Relaxed structures from a DFT study of these cases:
- the reaction [C5H7O2]* + Ru(EtCp)2 → EtCp* + [C5H7O2]Ru(EtCp)* (Ru(EtCp)2 = bis(ethylcyclopentadienyl)ruthenium) at a full inhibitor layer of acetylacetone (enol) (bound by Hacac + OH* → C5H7O2* + H2O; 3.6 per nm²) on amorphous Al2O3 with 7.2 OH per nm²
- the reaction O-H* + Ru(EtCp)2 → O-Ru(EtCp)* + EtCpH (Ru(EtCp)2 = bis(ethylcyclopentadienyl)ruthenium) at a full inhibitor layer of acetylacetone (enol) (bound by Hacac + OH* → C5H7O2* + H2O; 3.6 per nm²) on amorphous Al2O3 with 7.2 OH per nm²
- bis(ethylcyclopentadienyl)ruthenium adsorbed on a full inhibitor layer of acetylacetone (enol) (bound by Hacac + OH* → C5H7O2* + H2O; 3.6 per nm²) on amorphous Al2O3 with 7.2 OH per nm²
- the reaction [C5H7O2]* + Ru(EtCp)2 → EtCp* + [C5H7O2]Ru(EtCp)* (Ru(EtCp)2 = bis(ethylcyclopentadienyl)ruthenium) at a full inhibitor layer of acetylacetone (enol) (bound by Hacac + OH* → C5H7O2* + H2O; 3.6 per nm²), less one molecule per cell, on amorphous Al2O3 with 7.2 OH per nm²
- the reaction O-H* + Ru(EtCp)2 → O-Ru(EtCp)* + EtCpH (Ru(EtCp)2 = bis(ethylcyclopentadienyl)ruthenium) at a full inhibitor layer of acetylacetone (enol) (bound by Hacac + OH* → C5H7O2* + H2O; 3.6 per nm²), less one molecule per cell, on amorphous Al2O3 with 7.2 OH per nm²
- bis(ethylcyclopentadienyl)ruthenium adsorbed on a full inhibitor layer of acetylacetone (enol) (bound by Hacac + OH* → C5H7O2* + H2O; 3.6 per nm²), less one molecule per cell, on amorphous Al2O3 with 7.2 OH per nm²

They can include metastable forms and reference structures, such as a clean host or a free molecule. Learned potentials proposed many of the starting structures, and made any amorphous part.

A slab (Al36C34H56O65Ru), relaxed in r2SCAN+rVV10 with the first 52 atoms held:
192
Lattice="10.3634 0 0 -0.0736 10.699 0 0 0 32.5" pbc="T T F"
H 0.559 4.656 6
H 9.607 0.713 6.199
H 5.632 10.403 6.731
O 0.467 5.129 6.829
O 9.748 10.666 6.761
H 9.216 6.821 7.071
O 5.081 10.394 7.52
H 5.85 3.325 7.611
H 1.074 0.032 7.696
O 8.667 6.339 7.703
O 9.895 2.857 7.856
O 7.309 9.059 7.923
O 7.394 1.112 8.008
O 5.21 2.731 8.013
O 2.407 3.369 8.13
Al 9.449 4.684 8.081
Al 1.776 5.05 8.104
O 2.843 6.349 8.106
Al 8.641 10.293 8.097
O 1.708 0.529 8.281
Al 1.059 2.227 8.485
Al 5.694 1.061 8.626
O 7.882 4.029 8.639
O 9.609 8.793 8.656
Al 8.473 2.212 8.85
Al 5.698 9.097 8.78
Al 8.071 7.672 8.858
O 3.776 9.044 9.201
Al 3.864 3.176 9.336
O 0.419 4.942 9.326
O 9.387 0.712 9.424
Al 3.141 7.388 9.432
O 4.031 1.361 9.509
O 6.329 7.542 9.528
Al 2.936 10.63 9.5
O 5.972 10.427 9.972
Al 6.879 4.149 10.114
O 0.801 2.328 10.245
O 5.134 4.168 10.174
Al 10.305 8.272 10.16
O 1.593 7.613 10.329
O 9.011 7.104 10.36
O 7.605 2.534 10.503
O 2.728 4.054 10.619
Al 0.226 0.58 10.739
O 4.096 6.629 10.674
Al 0.954 4.024 10.781
O 1.936 10.629 10.955
O 7.274 5.504 11.122
Al 5.875 6.843 11.183
O 9.971 9.604 11.252
Al 4.009 4.947 11.604
Al 5.905 10.123 11.649
Al 8.881 5.947 11.721
O 10.027 4.576 11.922
Al 8.032 1.827 12.087
Al 2.004 7.267 12.06
O 9.724 1.274 12.224
O 6.416 8.444 12.203
O 2.477 5.644 12.533
O 4.406 10.489 12.535
O 6.872 0.595 12.579
O 5.234 5.971 12.605
O 0.28 7.417 12.629
O 4.556 3.528 12.727
Al 2.552 10.41 12.691
Al 10.099 9.12 12.891
O 2.736 8.549 13.039
O 7.727 3.162 13.19
O 2.355 1.38 13.381
O 8.623 5.934 13.586
O 0.836 10.24 13.584
Al 6.057 3.288 13.745
Al 0.33 1.223 13.767
Al 3.538 2.567 13.82
Al 9.575 4.318 13.795
Al 7.116 8.446 13.884
O 0.378 2.982 14.035
O 8.873 8.546 14.001
Al 5.388 0.197 14.06
Al 2.293 5.317 14.256
Al 5.171 6.097 14.303
Al 10.015 7.004 14.387
O 5.101 1.878 14.483
H 1.213 3.261 14.507
O 0.588 5.501 14.533
O 2.742 3.757 14.8
O 3.518 6.553 14.802
O 6.519 7.109 14.836
O 6.7 9.948 14.76
O 6.037 4.651 14.859
Al 2.916 8.292 14.873
O 3.939 9.901 14.991
O 9.361 1.09 15.065
O 1.05 8.091 15.142
O 8.704 4.148 15.442
Al 7.552 5.573 15.361
H 0.623 8.879 15.527
Al 7.994 10.669 15.785
H 3.983 10.073 15.956
O 9.054 6.689 16.052
O 7.384 1.633 16.185
Al 8.99 2.571 16.17
O 9.477 9.709 16.487
O 0.411 2.586 16.743
O 3.203 8.321 16.703
H 6.687 1.78 16.827
H 0.919 5.499 16.939
H 1.479 0.084 16.957
H 2.828 3.377 16.964
O 6.791 5.677 17.107
H 1.141 7.221 17.056
H 2.965 5.785 17.204
C 9.51 6.479 17.264
O 7.11 10.081 17.417
H 4.671 5.993 17.471
C 0.598 6.389 17.491
C 9.897 10.097 17.643
H 2.854 1.859 17.834
C 3.685 6.274 17.849
C 3.542 7.763 17.802
H 1.487 9.261 17.809
C 0.995 10.234 17.807
C 0.976 2.868 17.856
C 2.463 2.884 17.869
O 8.501 2.922 18.004
O 3.918 10.679 17.954
C 7.324 5.953 18.218
C 8.678 6.268 18.341
H 0.826 6.266 18.547
C 7.659 10.227 18.552
H 1.318 0.061 18.726
C 9.043 10.376 18.702
H 2.851 3.365 18.767
H 3.585 5.898 18.868
C 3.74 8.528 18.943
C 0.25 3.118 19.024
C 9.22 3.093 19.038
C 3.769 9.959 18.952
H 9.128 6.258 19.322
H 5.826 5.034 19.439
C 6.474 5.91 19.449
H 5.829 6.795 19.447
H 6.177 0.414 19.677
H 6.143 9.364 19.75
H 9.463 10.622 19.669
C 6.775 10.255 19.753
H 0.783 3.315 19.945
H 3.827 8.016 19.893
H 0.718 8.582 19.903
H 7.426 3.225 20.201
H 3.829 0.981 20.253
C 3.57 10.608 20.313
C 8.503 3.249 20.351
H 7.084 5.926 20.351
H 2.541 10.434 20.645
H 7.342 10.312 20.68
H 8.789 4.186 20.837
C 0.457 7.977 20.757
H 8.605 8.253 20.92
H 8.791 2.439 21.027
H 4.217 10.159 21.07
C 9.509 7.8 21.299
H 2.422 7.095 21.363
C 1.358 7.182 21.527
H 2.028 4.179 22.027
H 8.633 0.602 22.242
H 1.009 0.786 22.153
C 9.61 6.892 22.4
H 0.378 3.765 22.484
C 0.62 6.512 22.553
Ru 0.427 8.673 22.82
C 1.334 4.13 22.868
C 0.889 0.111 22.989
H 8.794 6.548 23.021
C 8.684 0.413 23.318
H 2.907 10.12 23.394
C 1.171 5.507 23.514
H 7.816 10.395 23.544
H 1.715 3.397 23.582
C 1.859 10.091 23.649
C 9.938 10.505 23.636
H 7.482 2.159 23.813
H 9.226 2.446 23.853
H 2.141 5.853 23.884
C 8.444 1.718 24.08
H 0.512 5.439 24.384
C 1.271 9.343 24.715
C 10.229 9.6 24.707
H 8.455 1.546 25.157
H 1.797 8.705 25.408
H 9.504 9.19 25.394

A slab (Al36C34H56O65Ru), relaxed in r2SCAN+rVV10 with the first 52 atoms held:
192
Lattice="10.3634 0 0 -0.0736 10.699 0 0 0 32.5" pbc="T T F"
H 0.559 4.656 6
H 9.607 0.713 6.199
H 5.632 10.403 6.731
O 0.467 5.129 6.829
O 9.748 10.666 6.761
H 9.216 6.821 7.071
O 5.081 10.394 7.52
H 5.85 3.325 7.611
H 1.074 0.032 7.696
O 8.667 6.339 7.703
O 9.895 2.857 7.856
O 7.309 9.059 7.923
O 7.394 1.112 8.008
O 5.21 2.731 8.013
O 2.407 3.369 8.13
Al 9.449 4.684 8.081
Al 1.776 5.05 8.104
O 2.843 6.349 8.106
Al 8.641 10.293 8.097
O 1.708 0.529 8.281
Al 1.059 2.227 8.485
Al 5.694 1.061 8.626
O 7.882 4.029 8.639
O 9.609 8.793 8.656
Al 8.473 2.212 8.85
Al 5.698 9.097 8.78
Al 8.071 7.672 8.858
O 3.776 9.044 9.201
Al 3.864 3.176 9.336
O 0.419 4.942 9.326
O 9.387 0.712 9.424
Al 3.141 7.388 9.432
O 4.031 1.361 9.509
O 6.329 7.542 9.528
Al 2.936 10.63 9.5
O 5.972 10.427 9.972
Al 6.879 4.149 10.114
O 0.801 2.328 10.245
O 5.134 4.168 10.174
Al 10.305 8.272 10.16
O 1.593 7.613 10.329
O 9.011 7.104 10.36
O 7.605 2.534 10.503
O 2.728 4.054 10.619
Al 0.226 0.58 10.739
O 4.096 6.629 10.674
Al 0.954 4.024 10.781
O 1.936 10.629 10.955
O 7.274 5.504 11.122
Al 5.875 6.843 11.183
O 9.971 9.604 11.252
Al 4.009 4.947 11.604
Al 8.881 5.946 11.72
Al 5.903 10.123 11.65
O 10.027 4.575 11.92
Al 8.031 1.827 12.088
Al 2.005 7.268 12.061
O 9.722 1.273 12.226
O 6.415 8.445 12.204
O 2.477 5.644 12.53
O 4.404 10.488 12.539
O 6.869 0.596 12.58
O 5.235 5.97 12.604
O 0.282 7.42 12.629
O 4.556 3.529 12.729
Al 2.549 10.41 12.692
Al 10.098 9.121 12.891
O 2.736 8.549 13.044
O 7.725 3.161 13.19
O 2.355 1.379 13.382
O 8.623 5.935 13.581
O 0.835 10.24 13.585
Al 6.057 3.288 13.749
Al 0.326 1.221 13.77
Al 3.536 2.567 13.82
Al 9.576 4.321 13.793
Al 7.117 8.45 13.886
O 0.375 2.98 14.036
O 8.873 8.547 14.001
Al 5.387 0.198 14.062
Al 2.293 5.316 14.253
Al 5.173 6.097 14.302
Al 10.014 7.004 14.384
O 5.098 1.878 14.486
H 1.211 3.26 14.507
O 0.588 5.503 14.527
O 2.74 3.756 14.799
O 3.518 6.551 14.798
O 6.519 7.111 14.834
O 6.698 9.952 14.764
O 6.038 4.653 14.863
Al 2.916 8.288 14.879
O 3.942 9.893 15.002
O 9.362 1.085 15.073
O 1.05 8.092 15.147
O 8.709 4.153 15.439
Al 7.553 5.575 15.364
H 0.625 8.875 15.54
Al 7.979 10.683 15.796
O 9.055 6.691 16.043
H 3.998 10.047 15.967
O 7.385 1.658 16.178
Al 9 2.578 16.17
O 9.434 9.704 16.52
O 0.427 2.576 16.733
O 3.21 8.305 16.714
H 6.689 1.817 16.82
H 0.888 5.443 16.937
H 2.857 3.304 16.952
H 1.159 7.161 17.012
H 1.411 10.653 17.018
H 2.96 5.732 17.143
O 6.794 5.698 17.108
C 9.513 6.483 17.254
H 4.662 5.956 17.425
O 7.061 10.131 17.427
C 0.599 6.355 17.471
C 9.846 10.09 17.68
H 2.857 1.787 17.836
C 0.999 2.826 17.848
C 3.67 6.215 17.804
C 3.512 7.704 17.803
C 2.486 2.819 17.858
H 1.386 9.168 17.947
C 0.946 10.164 17.877
O 8.526 2.939 17.999
O 3.864 10.611 18.086
C 7.323 6.008 18.213
C 8.679 6.31 18.336
H 0.83 6.248 18.527
C 7.6 10.296 18.563
C 8.986 10.418 18.72
H 1.268 0.023 18.778
H 2.883 3.297 18.754
H 3.572 5.807 18.81
C 0.279 3.061 19.024
C 9.25 3.07 19.039
C 3.667 8.423 18.981
C 3.693 9.852 19.048
H 9.127 6.321 19.318
C 6.463 6.015 19.437
H 5.757 6.847 19.354
H 5.881 5.094 19.507
H 6.03 0.438 19.604
H 9.402 10.69 19.68
H 6.165 9.417 19.843
C 6.709 10.362 19.758
H 0.817 3.223 19.948
H 3.72 7.875 19.916
H 0.547 8.617 20.161
H 7.547 2.787 20.297
C 8.53 3.255 20.343
H 7.061 6.158 20.336
H 3.646 0.83 20.398
C 3.468 10.445 20.432
H 8.392 4.323 20.526
H 7.267 10.553 20.674
H 2.059 6.488 20.807
C 0.27 7.83 20.845
H 2.462 10.184 20.777
H 9.104 2.85 21.176
C 1.067 6.694 21.181
H 4.164 10.029 21.165
C 9.39 7.711 21.542
H 8.559 8.401 21.478
C 0.318 5.879 22.082
H 9.425 10.677 22.177
C 9.412 6.503 22.316
H 0.655 4.951 22.519
H 7.577 5.443 22.495
H 0.073 1.275 22.916
C 9.564 0.632 23.049
Ru 0.639 7.837 22.99
H 1.909 10.472 23.005
H 8.681 1.272 23.072
C 8.287 5.968 23.148
H 7.734 6.811 23.574
H 3.442 8.355 23.639
C 1.625 9.663 23.66
H 9.192 4.12 23.839
C 2.441 8.54 23.996
C 8.732 5.02 24.253
C 0.369 9.533 24.337
C 9.595 10.507 24.327
H 8.664 9.957 24.491
H 7.883 4.705 24.862
H 9.466 5.502 24.901
C 1.697 7.708 24.888
C 0.424 8.321 25.098
H 9.777 0.486 25.184
H 2.039 6.783 25.327
H 9.995 7.945 25.728

A slab (Al36C34H56O65Ru), relaxed in r2SCAN+rVV10 with the first 52 atoms held:
192
Lattice="10.3634 0 0 -0.0736 10.699 0 0 0 32.5" pbc="T T F"
H 0.559 4.656 6
H 9.607 0.713 6.199
H 5.632 10.403 6.731
O 0.467 5.129 6.829
O 9.748 10.666 6.761
H 9.216 6.821 7.071
O 5.081 10.394 7.52
H 5.85 3.325 7.611
H 1.074 0.032 7.696
O 8.667 6.339 7.703
O 9.895 2.857 7.856
O 7.309 9.059 7.923
O 7.394 1.112 8.008
O 5.21 2.731 8.013
O 2.407 3.369 8.13
Al 9.449 4.684 8.081
Al 1.776 5.05 8.104
O 2.843 6.349 8.106
Al 8.641 10.293 8.097
O 1.708 0.529 8.281
Al 1.059 2.227 8.485
Al 5.694 1.061 8.626
O 7.882 4.029 8.639
O 9.609 8.793 8.656
Al 8.473 2.212 8.85
Al 5.698 9.097 8.78
Al 8.071 7.672 8.858
O 3.776 9.044 9.201
Al 3.864 3.176 9.336
O 0.419 4.942 9.326
O 9.387 0.712 9.424
Al 3.141 7.388 9.432
O 4.031 1.361 9.509
O 6.329 7.542 9.528
Al 2.936 10.63 9.5
O 5.972 10.427 9.972
Al 6.879 4.149 10.114
O 0.801 2.328 10.245
O 5.134 4.168 10.174
Al 10.305 8.272 10.16
O 1.593 7.613 10.329
O 9.011 7.104 10.36
O 7.605 2.534 10.503
O 2.728 4.054 10.619
Al 0.226 0.58 10.739
O 4.096 6.629 10.674
Al 0.954 4.024 10.781
O 1.936 10.629 10.955
O 7.274 5.504 11.122
Al 5.875 6.843 11.183
O 9.971 9.604 11.252
Al 4.009 4.947 11.604
Al 5.903 10.12 11.649
Al 8.881 5.946 11.722
O 10.03 4.577 11.924
Al 8.028 1.827 12.089
Al 2.005 7.268 12.061
O 9.721 1.275 12.224
O 6.417 8.443 12.202
O 2.477 5.645 12.533
O 4.405 10.489 12.533
O 6.868 0.592 12.581
O 5.235 5.971 12.604
O 0.283 7.421 12.632
O 4.549 3.533 12.731
Al 2.55 10.413 12.691
Al 10.099 9.122 12.892
O 2.736 8.551 13.04
O 7.716 3.16 13.188
O 2.352 1.384 13.378
O 8.627 5.939 13.584
O 0.837 10.241 13.583
Al 6.051 3.29 13.748
Al 0.325 1.222 13.768
Al 3.532 2.569 13.824
Al 9.589 4.33 13.799
Al 7.118 8.448 13.884
O 0.376 2.98 14.046
O 8.875 8.55 14.005
Al 5.392 0.202 14.054
Al 2.296 5.318 14.258
Al 5.173 6.099 14.302
Al 10.017 7.009 14.389
O 5.094 1.879 14.483
H 1.214 3.258 14.516
O 0.591 5.507 14.535
O 2.738 3.757 14.808
O 3.518 6.558 14.798
O 6.521 7.11 14.835
O 6.694 9.945 14.762
O 6.036 4.654 14.863
Al 2.916 8.296 14.873
O 3.939 9.905 14.99
O 9.353 1.079 15.059
O 1.049 8.096 15.147
O 8.708 4.153 15.433
Al 7.554 5.574 15.361
H 0.626 8.878 15.547
Al 7.979 10.675 15.791
H 3.988 10.066 15.953
O 9.059 6.69 16.052
O 7.368 1.648 16.15
Al 8.981 2.57 16.152
O 9.442 9.712 16.525
O 3.204 8.332 16.706
H 6.673 1.806 16.793
O 0.391 2.552 16.752
H 2.81 3.317 17.006
H 0.897 5.454 17.004
H 1.154 7.178 17.016
H 1.444 10.583 17.048
O 6.795 5.694 17.106
H 2.97 5.754 17.135
C 9.51 6.492 17.268
H 4.677 5.994 17.37
O 7.063 10.133 17.425
C 0.597 6.385 17.499
C 9.848 10.09 17.689
C 3.693 6.241 17.777
C 3.521 7.728 17.787
H 2.8 1.792 17.872
C 0.94 2.834 17.872
C 2.428 2.824 17.904
C 0.945 10.138 17.91
O 8.466 2.942 17.966
H 1.356 9.135 18.032
O 3.862 10.635 18.086
C 7.316 6.002 18.215
C 8.671 6.308 18.345
H 0.823 6.318 18.561
C 7.6 10.298 18.563
C 8.984 10.424 18.724
H 1.258 0.02 18.799
H 2.815 3.293 18.809
H 3.632 5.832 18.783
C 0.198 3.114 19.024
C 9.167 3.121 19.012
C 3.681 8.44 18.969
C 3.706 9.87 19.047
H 9.114 6.313 19.33
H 5.786 5.146 19.447
C 6.448 6.012 19.434
H 5.815 6.904 19.39
H 6.063 0.464 19.636
H 9.399 10.683 19.689
H 6.131 9.426 19.808
C 6.71 10.352 19.76
H 3.754 7.879 19.894
H 0.717 3.317 19.951
H 7.368 3.508 20.096
C 8.417 3.303 20.299
H 7.047 6.052 20.343
H 3.759 0.832 20.425
H 2.404 5.065 20.355
H 1.243 8.137 20.428
C 3.5 10.457 20.437
H 8.95 8.494 20.745
H 7.274 10.485 20.683
H 2.469 10.273 20.756
H 8.481 2.38 20.882
H 8.848 4.104 20.904
C 0.615 7.637 21.152
H 4.146 9.976 21.176
C 9.572 7.829 21.326
H 3.729 4.567 21.418
C 2.683 4.881 21.394
H 0.558 0.852 21.722
H 2.072 4.052 21.758
H 3.161 6.918 21.942
C 1.064 6.662 22.105
C 2.457 6.135 22.241
H 9.276 0.805 22.336
C 9.138 6.962 22.38
C 10.323 0.921 22.636
H 10.272 3.096 22.596
H 8.129 6.875 22.757
C 10.279 6.24 22.854
Ru 0.231 8.364 23.169
H 2.449 10.259 23.222
C 0.166 2.291 23.285
H 2.662 5.915 23.293
H 1.208 2.419 23.587
C 0.25 10.506 23.564
H 10.285 5.512 23.653
C 1.564 9.973 23.773
H 9.911 2.394 24.179
C 9.741 9.857 24.498
H 8.68 10.039 24.593
C 1.5 9 24.817
H 2.327 8.416 25.194
C 0.145 8.927 25.266
H 10.131 8.279 26.043

A slab (Al36C20H38O65), relaxed in r2SCAN+rVV10 with the first 52 atoms held:
159
Lattice="10.3634 0 0 -0.0736 10.699 0 0 0 30" pbc="T T F"
H 0.559 4.656 6
H 9.607 0.713 6.199
H 5.632 10.403 6.731
O 0.467 5.129 6.829
O 9.748 10.666 6.761
H 9.216 6.821 7.071
O 5.081 10.394 7.52
H 5.85 3.325 7.611
H 1.074 0.032 7.696
O 8.667 6.339 7.703
O 9.895 2.857 7.856
O 7.309 9.059 7.923
O 7.394 1.112 8.008
O 5.21 2.731 8.013
O 2.407 3.369 8.13
Al 9.449 4.684 8.081
Al 1.776 5.05 8.104
O 2.843 6.349 8.106
Al 8.641 10.293 8.097
O 1.708 0.529 8.281
Al 1.059 2.227 8.485
Al 5.694 1.061 8.626
O 7.882 4.029 8.639
O 9.609 8.793 8.656
Al 8.473 2.212 8.85
Al 5.698 9.097 8.78
Al 8.071 7.672 8.858
O 3.776 9.044 9.201
Al 3.864 3.176 9.336
O 0.419 4.942 9.326
O 9.387 0.712 9.424
Al 3.141 7.388 9.432
O 4.031 1.361 9.509
O 6.329 7.542 9.528
Al 2.936 10.63 9.5
O 5.972 10.427 9.972
Al 6.879 4.149 10.114
O 0.801 2.328 10.245
O 5.134 4.168 10.174
Al 10.305 8.272 10.16
O 1.593 7.613 10.329
O 9.011 7.104 10.36
O 7.605 2.534 10.503
O 2.728 4.054 10.619
Al 0.226 0.58 10.739
O 4.096 6.629 10.674
Al 0.954 4.024 10.781
O 1.936 10.629 10.955
O 7.274 5.504 11.122
Al 5.875 6.843 11.183
O 9.971 9.604 11.252
Al 4.009 4.947 11.604
Al 5.906 10.122 11.649
Al 8.881 5.947 11.722
O 10.027 4.577 11.922
Al 8.033 1.827 12.088
Al 2.003 7.266 12.06
O 9.723 1.274 12.222
O 6.417 8.443 12.204
O 2.476 5.644 12.533
O 4.407 10.489 12.533
O 6.871 0.595 12.579
O 5.235 5.972 12.605
O 0.279 7.416 12.629
O 4.556 3.529 12.726
Al 2.552 10.41 12.69
Al 10.099 9.119 12.892
O 2.736 8.549 13.037
O 7.728 3.163 13.189
O 2.356 1.38 13.379
O 8.624 5.934 13.589
O 0.836 10.24 13.582
Al 6.057 3.288 13.744
Al 0.329 1.223 13.765
Al 3.538 2.567 13.819
Al 9.574 4.318 13.797
Al 7.116 8.445 13.887
O 0.379 2.982 14.031
O 8.873 8.544 14.002
Al 5.391 0.198 14.058
Al 2.292 5.317 14.258
Al 5.171 6.096 14.303
Al 10.016 7.003 14.388
O 5.103 1.879 14.48
H 1.214 3.26 14.505
O 0.587 5.502 14.542
O 2.744 3.757 14.798
O 3.517 6.553 14.8
O 6.519 7.107 14.841
O 6.701 9.948 14.759
O 6.037 4.65 14.86
Al 2.918 8.293 14.871
O 3.943 9.9 14.989
O 9.354 1.09 15.055
O 1.049 8.092 15.137
O 8.705 4.146 15.443
Al 7.55 5.568 15.367
H 0.624 8.881 15.522
Al 7.995 10.665 15.787
H 3.993 10.068 15.954
O 9.047 6.693 16.061
O 7.386 1.627 16.194
Al 8.992 2.566 16.166
O 9.489 9.713 16.476
O 0.42 2.571 16.727
O 3.2 8.322 16.698
H 6.698 1.772 16.847
H 2.843 3.363 16.944
H 1.482 10.554 16.915
H 0.892 5.535 17.041
H 1.122 7.262 17.037
O 6.794 5.662 17.117
H 2.937 5.788 17.2
C 9.487 6.539 17.284
O 7.12 10.062 17.417
H 4.643 5.988 17.463
C 0.574 6.465 17.526
C 9.908 10.078 17.64
H 2.864 1.826 17.779
C 0.993 2.846 17.836
C 2.481 2.852 17.84
C 3.659 6.273 17.846
C 3.523 7.764 17.8
C 1.005 10.197 17.827
O 3.947 10.662 17.924
O 8.522 2.916 17.998
H 1.447 9.231 18.075
C 7.303 5.986 18.226
C 8.642 6.355 18.359
H 1.304 0.185 18.64
H 0.799 6.412 18.588
C 7.671 10.173 18.555
H 2.879 3.309 18.746
C 9.052 10.329 18.704
H 3.562 5.895 18.863
C 3.716 8.53 18.942
C 3.777 9.961 18.932
C 0.275 3.094 19.011
C 9.246 3.067 19.033
H 9.076 6.392 19.348
H 5.794 5.061 19.428
C 6.438 5.939 19.446
H 5.79 6.822 19.436
H 6.127 9.292 19.705
H 9.475 10.55 19.675
H 6.235 0.342 19.754
C 6.796 10.152 19.762
H 0.817 3.271 19.931
H 3.775 8.022 19.898
H 4.033 0.975 20.226
H 7.491 3.467 20.186
C 8.522 3.16 20.346
C 3.586 10.652 20.274
H 7.033 5.96 20.357
H 2.514 10.692 20.496
H 7.372 10.121 20.685
H 8.51 2.167 20.809
H 9.02 3.841 21.036
H 4.066 10.111 21.092

A slab (Al36C29H50O64Ru), relaxed in r2SCAN+rVV10 with the first 52 atoms held:
180
Lattice="10.3634 0 0 -0.0736 10.699 0 0 0 32.5" pbc="T T F"
H 0.559 4.656 6
H 9.607 0.713 6.199
H 5.632 10.403 6.731
O 0.467 5.129 6.829
O 9.748 10.666 6.761
H 9.216 6.821 7.071
O 5.081 10.394 7.52
H 5.85 3.325 7.611
H 1.074 0.032 7.696
O 8.667 6.339 7.703
O 9.895 2.857 7.856
O 7.309 9.059 7.923
O 7.394 1.112 8.008
O 5.21 2.731 8.013
O 2.407 3.369 8.13
Al 9.449 4.684 8.081
Al 1.776 5.05 8.104
O 2.843 6.349 8.106
Al 8.641 10.293 8.097
O 1.708 0.529 8.281
Al 1.059 2.227 8.485
Al 5.694 1.061 8.626
O 7.882 4.029 8.639
O 9.609 8.793 8.656
Al 8.473 2.212 8.85
Al 5.698 9.097 8.78
Al 8.071 7.672 8.858
O 3.776 9.044 9.201
Al 3.864 3.176 9.336
O 0.419 4.942 9.326
O 9.387 0.712 9.424
Al 3.141 7.388 9.432
O 4.031 1.361 9.509
O 6.329 7.542 9.528
Al 2.936 10.63 9.5
O 5.972 10.427 9.972
Al 6.879 4.149 10.114
O 0.801 2.328 10.245
O 5.134 4.168 10.174
Al 10.305 8.272 10.16
O 1.593 7.613 10.329
O 9.011 7.104 10.36
O 7.605 2.534 10.503
O 2.728 4.054 10.619
Al 0.226 0.58 10.739
O 4.096 6.629 10.674
Al 0.954 4.024 10.781
O 1.936 10.629 10.955
O 7.274 5.504 11.122
Al 5.875 6.843 11.183
O 9.971 9.604 11.252
Al 4.009 4.947 11.604
Al 5.901 10.115 11.64
Al 8.884 5.95 11.721
O 10.025 4.572 11.917
Al 8.028 1.831 12.084
Al 2.004 7.263 12.069
O 9.715 1.265 12.228
O 6.428 8.445 12.193
O 4.392 10.482 12.502
O 6.835 0.623 12.56
O 2.497 5.648 12.552
O 5.229 5.988 12.618
O 0.268 7.401 12.615
O 4.556 3.533 12.724
Al 2.546 10.394 12.687
Al 10.098 9.104 12.893
O 2.718 8.538 13.069
O 7.734 3.164 13.189
O 2.35 1.369 13.379
O 8.615 5.923 13.59
O 0.838 10.225 13.578
Al 6.058 3.284 13.746
Al 0.33 1.198 13.766
Al 3.526 2.568 13.805
Al 9.584 4.315 13.782
Al 7.126 8.446 13.876
Al 5.391 0.21 14.01
O 0.359 2.956 14.042
O 8.881 8.526 14.014
Al 2.306 5.318 14.279
Al 5.17 6.11 14.322
Al 10.014 6.991 14.385
O 5.08 1.878 14.471
H 1.202 3.245 14.499
O 0.59 5.487 14.495
O 6.712 9.966 14.693
O 2.731 3.743 14.802
O 6.535 7.115 14.843
O 6.046 4.653 14.852
O 3.517 6.553 14.872
Al 2.891 8.309 14.935
O 4.004 9.883 14.948
O 9.381 1.022 15.09
O 1.002 8.073 15.141
Al 7.569 5.568 15.336
O 8.736 4.146 15.444
H 0.623 8.832 15.607
Al 7.955 0.059 15.795
H 4.153 9.887 15.908
O 7.342 1.774 15.989
Al 9.042 2.548 16.105
O 9.126 6.636 16.078
H 6.634 1.972 16.604
O 0.488 2.597 16.655
H 1.023 5.145 16.849
O 3.087 8.459 16.752
O 9.141 9.811 16.791
H 2.974 2.934 17.034
H 1.318 6.877 16.966
O 6.832 5.678 17.082
H 3.442 7.641 17.109
C 9.639 6.211 17.211
O 6.604 10.349 17.215
H 2.77 1.208 17.263
C 0.742 6.057 17.389
C 2.548 2.186 17.708
C 1.063 2.349 17.758
H 0.844 8.816 17.853
O 8.616 2.564 17.969
C 9.132 9.389 18.004
C 7.445 5.702 18.184
C 8.832 5.862 18.276
C 6.736 9.724 18.308
H 0.967 5.928 18.447
H 4.695 9.164 18.465
C 0.107 9.106 18.604
H 3.002 2.227 18.699
C 7.976 9.262 18.769
C 0.357 2.204 18.963
C 9.333 2.317 18.997
H 0.462 10.043 19.047
C 5.493 9.531 19.118
H 2.967 4.977 19.2
H 9.314 5.669 19.221
H 6.078 4.572 19.348
C 6.619 5.518 19.416
H 2.536 7.627 19.426
H 0.059 8.358 19.395
H 5.86 6.303 19.455
H 5.163 10.5 19.507
H 8.044 8.81 19.75
H 0.9 1.997 19.876
H 5.646 8.847 19.951
C 3.21 5.587 20.057
H 7.946 1.238 20.173
C 2.984 6.994 20.179
C 8.578 2.125 20.279
H 7.214 5.542 20.329
H 2.63 9.853 20.299
H 7.917 2.978 20.448
H 10.026 4.402 20.687
H 9.236 1.997 21.137
H 9.61 7.048 21.107
C 3.839 5.136 21.257
C 2.442 9.734 21.368
H 4.148 4.124 21.47
C 3.467 7.422 21.46
H 1.437 9.322 21.485
C 10.312 4.967 21.56
H 2.54 0.027 21.824
Ru 1.888 5.942 21.758
C 10.11 6.365 21.778
H 4.473 9.248 21.874
C 3.474 8.816 22.009
C 4.003 6.266 22.118
C 0.627 4.438 22.7
H 0.925 3.409 22.831
H 4.454 6.26 23.1
C 0.307 6.693 23.05
H 3.312 8.765 23.09
H 0.312 7.671 23.51
C 0.858 5.504 23.63
H 3.272 4.354 24.36
H 2.011 3.291 24.986
C 1.484 5.399 24.985
C 2.491 4.263 25.117
H 1.965 6.353 25.221
H 0.689 5.266 25.73
H 2.958 4.268 26.103
